Relaxed point defects in SnNbO4 (Cm)

Each is one defect in a periodic cell, named by the atoms that it adds and removes. Nearby atoms may have rearranged, and its site needn't be the most stable one. Unless it was free, the lattice is the bulk crystal's, which may come from another functional.

As in place of one Sn atom (AsNb12O48Sn11, charge +1), loosely relaxed in r2SCAN:
72
Lattice="6.3296 -5.7474 6.2455 6.3296 5.7474 6.2455 -6.8898 -5.7474 6.2954" pbc="T T T"
O 1.13 -1.895 2.944
Nb 1.743 -0.001 3.119
Sn -1.074 -1.943 3.197
O 3.605 0 3.771
O 1.684 -0.005 5.134
O 1.579 -3.645 5.151
O -1.006 -2.083 5.235
O -3.147 -3.844 5.834
O 3.873 -1.938 5.788
O 3.873 1.934 5.789
Nb 3.56 -0.002 5.976
Nb 3.471 -3.866 6.099
Sn -0.188 -3.829 6.318
O 4.763 -3.93 7.537
O 4.838 -0.004 7.531
O 4.762 3.927 7.536
O -4.454 -5.754 7.639
O -1.886 -5.745 7.594
O 2.208 -3.818 7.632
O -1.881 -2.02 7.558
O 2.244 -0.002 7.581
O 0.789 -5.749 9.143
O 7.459 -3.856 9.189
O 0.903 -1.932 9.264
Nb 1.485 -0.001 9.272
Nb 1.447 -7.658 9.402
Nb 1.447 -3.839 9.399
Sn 5.255 -3.81 9.444
O 5.921 -1.894 9.361
Nb 8.101 -1.92 9.367
O 7.556 -0.002 9.366
O 5.922 1.891 9.358
Nb 8.102 1.917 9.367
Sn -1.34 -5.749 9.491
Sn -1.371 -1.867 9.452
Sn 5.214 -0.001 9.472
O -0.754 -7.715 9.7
O 5.867 -5.75 9.691
O -0.754 -3.782 9.702
O 3.291 -7.691 10.048
O 3.29 -3.811 10.048
O 9.927 -1.935 10.068
O 3.229 -0.002 10.103
O 9.928 1.93 10.068
O 1.342 -7.448 11.391
O 1.343 -4.045 11.39
O 7.907 -2.108 11.397
O 1.122 -0.003 11.389
O -1.193 -10.053 11.468
O -1.214 -5.749 11.535
O 5.325 -3.672 11.481
O -1.189 -1.448 11.468
O 5.337 -0.002 11.497
O 9.676 -0.003 12.028
O 3.595 -5.75 12.077
O 3.189 -1.908 12.079
Nb 3.216 -7.675 12.291
Nb 3.217 -3.823 12.291
Nb 9.798 -1.886 12.347
As -0.405 -0.003 12.307
Sn 6.015 -5.75 12.372
Nb 3.184 -0.002 12.39
Sn -0.544 -7.631 12.51
Sn -0.542 -3.866 12.506
Sn 6.141 -1.924 12.563
O 4.45 -3.73 13.804
O 1.875 -7.617 13.89
O 1.876 -3.884 13.89
O 8.536 -1.935 13.879
O 5.665 -5.749 15.382
O 7.232 -3.818 15.513
Sn 4.96 -3.883 15.698

As in place of one Sn atom (AsNb12O48Sn11, charge -1), loosely relaxed in r2SCAN:
72
Lattice="6.3296 -5.7474 6.2455 6.3296 5.7474 6.2455 -6.8898 -5.7474 6.2954" pbc="T T T"
Sn 0.103 -0.099 0.169
O 1.091 -1.938 2.931
Nb 1.732 -0.022 2.976
Sn -1.108 -1.968 3.197
O 3.586 0.495 3.668
O 1.746 -0.189 4.996
O 1.585 -3.682 5.109
O -1.064 -2.239 5.254
O 3.867 -1.963 5.689
O -3.537 -3.778 5.785
Nb 3.551 -3.879 6.033
Sn -0.214 -0.042 6.043
Nb 3.57 -0.026 5.974
O 3.707 1.918 6.015
Sn -0.162 -3.845 6.429
O -2.019 -5.037 7.511
O 4.865 -4.088 7.531
O 4.765 -0.13 7.543
O -1.9 -2.135 7.574
O 2.18 -0.154 7.56
O 4.701 4.122 7.568
O -4.211 -6.133 7.681
O 2.417 -3.552 7.659
O 1.087 -5.743 9.033
O 7.431 -3.876 9.104
O 5.891 1.892 9.231
As -1.65 -5.527 9.252
Nb 1.492 -3.871 9.307
O 0.766 -2.003 9.254
Nb 8.046 -1.929 9.333
Nb 1.461 -0.075 9.309
O 7.491 -0.004 9.344
Nb 1.417 -7.63 9.434
Sn 5.248 -3.845 9.445
O 5.878 -1.91 9.443
Nb 8.077 1.92 9.361
Sn -1.413 -1.936 9.483
Sn 5.231 0.005 9.45
O -0.843 -3.909 9.661
O 5.842 -5.792 9.828
O -0.538 -7.905 10.001
O 3.279 -0.042 10.044
O 9.918 1.895 10.008
O 3.285 -7.747 10.062
O 3.328 -3.828 10.093
O 9.851 -1.942 10.078
O 1.365 -3.877 11.345
O 1.432 -7.133 11.406
O 7.842 -2.133 11.38
O 1.261 -0.175 11.397
O -1.391 -10.116 11.517
O -1.349 -5.681 11.505
O 5.416 -3.718 11.505
O -1.341 -1.719 11.53
O 5.254 0.25 11.498
O 3.514 -1.878 12.135
O 9.498 -0.012 12.131
O 3.653 -5.717 12.157
Nb 3.178 0.058 12.236
Nb 3.22 -7.685 12.28
Sn -0.532 -7.558 12.253
Nb 3.25 -3.816 12.321
Nb 9.723 -1.911 12.333
Sn -0.524 -3.858 12.417
Sn 6.09 -1.975 12.602
O 4.556 -3.664 13.843
O 1.879 -7.573 13.908
O 1.922 -3.888 13.868
O 8.454 -2.102 13.881
O 5.618 -5.815 15.433
O 7.292 -3.948 15.492
Sn 5.004 -3.94 15.752

As in place of one Sn atom (AsNb12O48Sn11, atomic moments summing to 0.6 μB), loosely relaxed in r2SCAN:
72
Lattice="6.3296 -5.7474 6.2455 6.3296 5.7474 6.2455 -6.8898 -5.7474 6.2954" pbc="T T T"
O 1.184 -1.906 3.065
Nb 1.72 0.017 3.128
Sn -1.071 -1.947 3.195
O 3.569 -0.092 3.786
O 1.6 -3.891 5.116
O 1.601 0.265 5.114
O -0.999 -2.137 5.217
O -3.295 -3.843 5.77
O 3.881 1.914 5.783
O 3.29 -1.906 5.901
Nb 3.612 -3.834 6.003
Nb 3.484 -0.015 6.012
Sn -0.122 -3.824 6.36
Sn 6.454 -1.945 6.374
O 4.863 -3.717 7.515
O -1.779 -2.078 7.53
O -1.892 -5.558 7.605
O 4.662 -0.112 7.578
O 2.112 0.12 7.614
O 4.714 3.848 7.551
O -4.449 -5.694 7.653
O 2.347 -3.916 7.658
O 7.433 -3.799 9.134
O 0.839 -1.953 9.15
O -0.68 -7.66 9.236
O 0.855 -5.733 9.221
O 7.482 -0.021 9.215
O 5.924 1.905 9.25
Nb 1.491 -3.845 9.321
Nb 8.091 -1.909 9.321
Nb 1.45 -0.023 9.34
Nb 8.087 1.899 9.349
Nb 1.464 -7.659 9.383
Sn 5.252 -3.818 9.434
Sn -1.36 -1.918 9.442
Sn -1.358 -5.781 9.496
O 5.88 -5.764 9.479
Sn 5.201 0.032 9.468
O 5.849 -1.872 9.739
O -0.765 -3.852 9.799
O 3.298 -7.623 10.043
O 9.919 1.808 10.028
O 3.317 -3.796 10.072
O 9.942 -1.881 10.055
O 3.22 -0.052 10.102
O 7.974 -2.061 11.337
O 1.298 -7.521 11.415
O 1.381 -3.868 11.379
O -1.35 -9.219 11.478
O -1.307 -5.998 11.534
O 5.371 -3.872 11.48
O -1.139 -1.79 11.504
O 1.215 -0.329 11.461
O 5.284 0.269 11.488
O 3.521 -5.764 12.09
O 3.509 -1.901 12.146
O 9.908 -0.018 12.122
Nb 3.243 -7.688 12.286
Nb 3.237 -3.823 12.297
Nb 9.816 -1.919 12.305
Sn -0.524 -3.922 12.409
Sn 6.082 -1.916 12.359
Nb 3.212 0.036 12.38
Sn 6.035 -5.708 12.5
As -0.243 -0.501 12.49
O 4.542 -3.904 13.801
O 8.45 -2 13.843
O 2.056 -7.626 13.917
O 1.926 -3.801 13.881
O 5.625 -5.738 15.672
Sn 4.981 -3.814 15.728
O 7.234 -3.84 15.673
